Relaxed surfaces of Ni5Pt3O12 (R3c)

Miller indices refer to the conventional cell with roughly a = 10.1 Å, c = 13.7 Å. A slab's termination, or an adsorbate's site, needn't be the most stable one. Unless it was free, the lattice is the bulk crystal's, which may come from another functional.

A (10-11) slab (20 Ni, 48 O and 12 Pt atoms, net moment 32 μB), relaxed in r2SCAN with the first 40 atoms held:
80
Lattice="7.3927 0 0 -0.4833 7.3768 0 0 0 27.5383" pbc="T T F"
O 0.739 0.348 5.893
O 6.681 2.918 5.939
O 2.796 6.562 5.919
O 4.112 3.984 5.965
Ni 1.23 2.198 6.241
Ni 4.905 2.366 6.346
Ni 4.595 5.769 6.28
Ni 1.038 5.984 6.26
O 5.366 0.521 6.856
O 3.076 1.921 6.895
O 1.424 4.18 6.859
O 6.506 5.615 6.857
Pt 3.525 0.1 7.665
Pt 7.216 0.121 7.656
Ni 3.234 3.847 7.709
Pt 6.986 3.795 7.68
O 0.42 2.003 8.125
O 5.142 3.171 8.153
O 3.862 5.704 8.155
O 1.185 6.799 8.163
O 4.118 0.703 9.541
O 2.8 3.217 9.571
O 0.197 4.401 9.564
O 6.267 6.945 9.556
Ni 1.012 2.469 9.95
Ni 4.708 2.551 9.863
Ni 4.512 6.242 9.911
Ni 0.681 6.286 9.989
O 6.496 2.219 10.632
O 4.906 4.459 10.639
O 2.53 5.899 10.62
O 1.437 0.738 10.673
Pt 3.289 0.394 11.37
Ni 6.912 0.45 11.438
Pt 3.05 4.082 11.373
Pt 6.747 4.071 11.386
O 3.894 2.284 11.815
O 1.21 3.361 11.807
O -0.094 5.962 11.772
O 4.637 7.041 11.786
O 6.223 3.424 13.243
O 2.301 7.121 13.222
O 0.198 0.923 13.258
O 3.6 4.578 13.252
Ni 0.504 6.429 13.544
Ni 0.822 2.751 13.638
Ni 4.202 6.377 13.592
Ni 4.39 2.832 13.682
O 4.892 1.005 14.279
O 0.952 4.66 14.311
O 6.01 6.119 14.313
O 2.584 2.448 14.361
Pt 3.049 0.62 15.041
Pt 6.737 0.625 15.052
Pt 6.512 4.305 15.063
Ni 2.748 4.382 15.132
O -0.076 2.503 15.543
O 4.662 3.646 15.518
O 3.387 6.216 15.544
O 0.708 7.307 15.567
O 3.697 1.176 16.82
O -0.242 4.862 16.846
O 6.24 0.03 16.899
O 2.307 3.717 16.91
Ni 4.172 3.073 17.311
Ni 3.91 6.79 17.33
Ni 0.428 3.032 17.41
Ni 0.125 6.803 17.395
O 5.91 2.737 18.145
O 4.291 5.048 18.065
O 1.877 6.458 18.084
O 0.81 1.32 18.189
Ni 6.314 0.914 18.716
Pt 2.386 4.599 18.722
Pt 2.699 0.982 18.8
Pt 6.153 4.673 18.818
O 4.56 0.247 19.034
O 3.299 2.843 19.122
O 6.684 6.549 19.08
O 0.588 3.95 19.241

A (10-11) slab (20 Ni, 48 O and 12 Pt atoms, net moment 32 μB), relaxed in r2SCAN with the first 40 atoms held:
80
Lattice="7.3927 0 0 -0.4833 7.3768 0 0 0 27.5383" pbc="T T F"
O 0.602 3.917 5.791
O 3.302 2.8 5.913
O 4.576 0.208 6.005
O 6.687 6.507 5.964
Pt 2.715 0.938 6.25
Pt 6.165 4.624 6.226
Ni 6.327 0.866 6.335
Pt 2.398 4.55 6.331
O 0.824 1.265 6.882
O 5.941 2.685 6.912
O 4.308 4.978 7.004
O 1.907 6.412 6.989
Ni 0.439 2.991 7.65
Ni 3.926 6.742 7.733
Ni 0.138 6.755 7.665
Ni 4.182 3.031 7.757
O 2.295 3.687 8.138
O 5.761 7.364 8.147
O 3.699 1.153 8.217
O -0.24 4.832 8.189
O -0.062 2.487 9.55
O 0.705 7.257 9.541
O 4.65 3.619 9.585
O 3.399 6.204 9.57
Ni 2.732 4.365 9.919
Pt 3.035 0.607 9.987
Pt 6.732 0.604 9.984
Pt 6.502 4.293 9.971
O 4.884 1.004 10.737
O 2.571 2.433 10.684
O 0.94 4.665 10.724
O 5.994 6.104 10.718
Ni 0.816 2.744 11.407
Ni 4.377 2.824 11.368
Ni 4.188 6.381 11.446
Ni 0.492 6.427 11.494
O 0.186 0.911 11.786
O 6.227 3.43 11.793
O 3.602 4.584 11.8
O 2.297 7.136 11.815
O 3.891 2.29 13.237
O 1.213 3.359 13.24
O -0.1 5.969 13.268
O 4.636 7.053 13.257
Ni 6.909 0.46 13.598
Pt 6.752 4.075 13.649
Pt 3.284 0.396 13.667
Pt 3.049 4.093 13.669
O 1.429 0.727 14.365
O 6.488 2.225 14.391
O 4.91 4.478 14.379
O 2.521 5.906 14.405
Ni 0.665 6.284 15.037
Ni 1.026 2.468 15.096
Ni 4.711 2.543 15.132
Ni 4.513 6.255 15.106
O 4.122 0.713 15.489
O 2.817 3.225 15.5
O 0.211 4.43 15.464
O 6.249 6.953 15.496
O 0.426 2.006 16.907
O 5.154 3.166 16.854
O 3.868 5.708 16.865
O 1.188 6.802 16.863
Ni 3.251 3.848 17.322
Pt 6.994 3.801 17.344
Pt 3.531 0.104 17.361
Pt 7.22 0.124 17.381
O 3.085 1.924 18.135
O 5.372 0.524 18.175
O 1.434 4.181 18.17
O 6.511 5.618 18.172
Ni 4.914 2.367 18.675
Ni 4.602 5.777 18.745
Ni 1.238 2.203 18.788
Ni 1.048 5.987 18.77
O 4.118 3.988 19.048
O 0.749 0.353 19.14
O 6.687 2.922 19.082
O 2.806 6.565 19.108

A (10-11) slab with H2O added as an adsorbate (2 H, 20 Ni, 49 O and 12 Pt atoms, net moment 32 μB), relaxed in r2SCAN with the first 40 atoms held:
83
Lattice="7.3927 0 0 -0.4833 7.3768 0 0 0 27.5383" pbc="T T F"
O 0.739 0.348 5.893
O 6.681 2.918 5.939
O 2.796 6.562 5.919
O 4.112 3.984 5.965
Ni 1.23 2.198 6.241
Ni 4.905 2.366 6.346
Ni 4.595 5.769 6.28
Ni 1.038 5.984 6.26
O 5.366 0.521 6.856
O 3.076 1.921 6.895
O 1.424 4.18 6.859
O 6.506 5.615 6.857
Pt 3.525 0.1 7.665
Pt 7.216 0.121 7.656
Ni 3.234 3.847 7.709
Pt 6.986 3.795 7.68
O 0.42 2.003 8.125
O 5.142 3.171 8.153
O 3.862 5.704 8.155
O 1.185 6.799 8.163
O 4.118 0.703 9.541
O 2.8 3.217 9.571
O 0.197 4.401 9.564
O 6.267 6.945 9.556
Ni 1.012 2.469 9.95
Ni 4.708 2.551 9.863
Ni 4.512 6.242 9.911
Ni 0.681 6.286 9.989
O 6.496 2.219 10.632
O 4.906 4.459 10.639
O 2.53 5.899 10.62
O 1.437 0.738 10.673
Pt 3.289 0.394 11.37
Ni 6.912 0.45 11.438
Pt 3.05 4.082 11.373
Pt 6.747 4.071 11.386
O 3.894 2.284 11.815
O 1.21 3.361 11.807
O -0.094 5.962 11.772
O 4.637 7.041 11.786
O 6.21 3.429 13.243
O 3.602 4.587 13.24
O 2.296 7.129 13.22
O 0.198 0.929 13.256
Ni 0.5 6.436 13.544
Ni 0.822 2.756 13.637
Ni 4.193 6.384 13.594
Ni 4.381 2.844 13.684
O 4.895 1.013 14.275
O 0.944 4.665 14.302
O 6.008 6.124 14.312
O 2.586 2.461 14.363
Pt 3.054 0.632 15.039
Pt 6.74 0.63 15.054
Pt 6.509 4.307 15.06
Ni 2.73 4.387 15.149
O -0.067 2.508 15.537
O 4.654 3.649 15.516
O 3.395 6.225 15.493
O 0.713 7.31 15.553
O 3.718 1.199 16.817
O -0.218 4.852 16.837
O 6.259 0.025 16.907
O 2.26 3.699 16.994
Ni 4.183 3.069 17.304
Ni 3.951 6.782 17.307
Ni 0.436 3.035 17.408
Ni 0.153 6.805 17.384
O 4.361 5.015 18.029
O 1.929 6.475 18.032
O 0.84 1.337 18.143
O 5.953 2.741 18.123
Ni 6.331 0.897 18.728
Pt 2.478 4.627 18.729
Pt 2.713 0.997 18.783
Pt 6.211 4.661 18.814
O 4.552 0.223 19.146
O 3.365 2.849 19.137
O 6.735 6.537 19.087
O 0.647 3.935 19.208
H 3.562 6.44 20.086
O 3.012 5.659 20.489
H 3.626 5.099 20.982

A (10-11) slab with H2O added as an adsorbate (2 H, 20 Ni, 49 O and 12 Pt atoms, net moment 32 μB), relaxed in r2SCAN with the first 40 atoms held:
83
Lattice="7.3927 0 0 -0.4833 7.3768 0 0 0 27.5383" pbc="T T F"
O 0.739 0.348 5.893
O 6.681 2.918 5.939
O 2.796 6.562 5.919
O 4.112 3.984 5.965
Ni 1.23 2.198 6.241
Ni 4.905 2.366 6.346
Ni 4.595 5.769 6.28
Ni 1.038 5.984 6.26
O 5.366 0.521 6.856
O 3.076 1.921 6.895
O 1.424 4.18 6.859
O 6.506 5.615 6.857
Pt 3.525 0.1 7.665
Pt 7.216 0.121 7.656
Ni 3.234 3.847 7.709
Pt 6.986 3.795 7.68
O 0.42 2.003 8.125
O 5.142 3.171 8.153
O 3.862 5.704 8.155
O 1.185 6.799 8.163
O 4.118 0.703 9.541
O 2.8 3.217 9.571
O 0.197 4.401 9.564
O 6.267 6.945 9.556
Ni 1.012 2.469 9.95
Ni 4.708 2.551 9.863
Ni 4.512 6.242 9.911
Ni 0.681 6.286 9.989
O 6.496 2.219 10.632
O 4.906 4.459 10.639
O 2.53 5.899 10.62
O 1.437 0.738 10.673
Pt 3.289 0.394 11.37
Ni 6.912 0.45 11.438
Pt 3.05 4.082 11.373
Pt 6.747 4.071 11.386
O 3.894 2.284 11.815
O 1.21 3.361 11.807
O -0.094 5.962 11.772
O 4.637 7.041 11.786
O 6.212 3.427 13.243
O 3.605 4.584 13.241
O 2.3 7.126 13.22
O 0.201 0.926 13.256
Ni 0.503 6.433 13.544
Ni 0.826 2.753 13.636
Ni 4.198 6.381 13.593
Ni 4.385 2.841 13.684
O 4.9 1.01 14.274
O 0.949 4.663 14.301
O 6.012 6.121 14.313
O 2.591 2.457 14.36
Pt 3.058 0.628 15.038
Pt 6.744 0.626 15.054
Pt 6.514 4.304 15.061
Ni 2.737 4.384 15.146
O -0.061 2.505 15.534
O 4.661 3.646 15.525
O 3.401 6.222 15.496
O 0.717 7.307 15.555
O 3.726 1.194 16.813
O -0.212 4.851 16.839
O 6.266 0.024 16.91
O 2.282 3.691 16.99
Ni 4.186 3.07 17.306
Ni 3.955 6.78 17.308
Ni 0.443 3.033 17.405
Ni 0.154 6.803 17.386
O 4.361 5.02 18.035
O 1.925 6.47 18.03
O 0.843 1.338 18.143
O 5.948 2.744 18.119
Ni 6.333 0.9 18.729
Pt 2.477 4.624 18.728
Pt 2.715 0.997 18.775
Pt 6.212 4.66 18.814
O 4.552 0.224 19.135
O 3.37 2.844 19.12
O 6.748 6.535 19.092
O 0.65 3.939 19.22
H 3.495 6.431 20.119
O 2.963 5.647 20.506
H 2.149 6.023 20.87

A (10-11) slab with NH3 added as an adsorbate (3 H, 1 N, 20 Ni, 48 O and 12 Pt atoms, net moment 32 μB), relaxed in r2SCAN with the first 40 atoms held:
84
Lattice="7.3927 0 0 -0.4833 7.3768 0 0 0 27.5383" pbc="T T F"
O 0.739 0.348 5.893
O 6.681 2.918 5.939
O 2.796 6.562 5.919
O 4.112 3.984 5.965
Ni 1.23 2.198 6.241
Ni 4.905 2.366 6.346
Ni 4.595 5.769 6.28
Ni 1.038 5.984 6.26
O 5.366 0.521 6.856
O 3.076 1.921 6.895
O 1.424 4.18 6.859
O 6.506 5.615 6.857
Pt 3.525 0.1 7.665
Pt 7.216 0.121 7.656
Ni 3.234 3.847 7.709
Pt 6.986 3.795 7.68
O 0.42 2.003 8.125
O 5.142 3.171 8.153
O 3.862 5.704 8.155
O 1.185 6.799 8.163
O 4.118 0.703 9.541
O 2.8 3.217 9.571
O 0.197 4.401 9.564
O 6.267 6.945 9.556
Ni 1.012 2.469 9.95
Ni 4.708 2.551 9.863
Ni 4.512 6.242 9.911
Ni 0.681 6.286 9.989
O 6.496 2.219 10.632
O 4.906 4.459 10.639
O 2.53 5.899 10.62
O 1.437 0.738 10.673
Pt 3.289 0.394 11.37
Ni 6.912 0.45 11.438
Pt 3.05 4.082 11.373
Pt 6.747 4.071 11.386
O 3.894 2.284 11.815
O 1.21 3.361 11.807
O -0.094 5.962 11.772
O 4.637 7.041 11.786
O 6.21 3.424 13.242
O 3.601 4.58 13.242
O 2.3 7.121 13.22
O 0.198 0.919 13.256
Ni 0.5 6.428 13.545
Ni 0.822 2.748 13.636
Ni 4.196 6.375 13.594
Ni 4.38 2.837 13.683
O 4.893 1.006 14.276
O 0.944 4.658 14.303
O 6.006 6.113 14.313
O 2.587 2.447 14.353
Pt 3.052 0.62 15.038
Pt 6.737 0.619 15.051
Pt 6.508 4.297 15.061
Ni 2.73 4.375 15.15
O -0.069 2.497 15.528
O 4.653 3.641 15.512
O 3.393 6.215 15.518
O 0.712 7.296 15.547
O 3.713 1.182 16.817
O -0.223 4.84 16.842
O 6.251 0.009 16.901
O 2.272 3.678 16.982
Ni 4.172 3.058 17.307
Ni 3.937 6.774 17.32
Ni 0.443 3.019 17.403
Ni 0.152 6.784 17.384
O 4.336 5.009 18.046
O 1.93 6.454 18.043
O 5.946 2.726 18.114
O 0.837 1.314 18.154
Ni 6.335 0.893 18.709
Pt 2.449 4.601 18.749
Pt 2.715 0.982 18.787
Pt 6.192 4.649 18.815
O 4.57 0.238 19.099
O 6.721 6.528 19.103
O 3.34 2.832 19.17
O 0.622 3.923 19.247
H 3.397 6.292 20.378
N 2.779 5.489 20.581
H 1.899 5.815 20.968
H 3.223 4.839 21.221
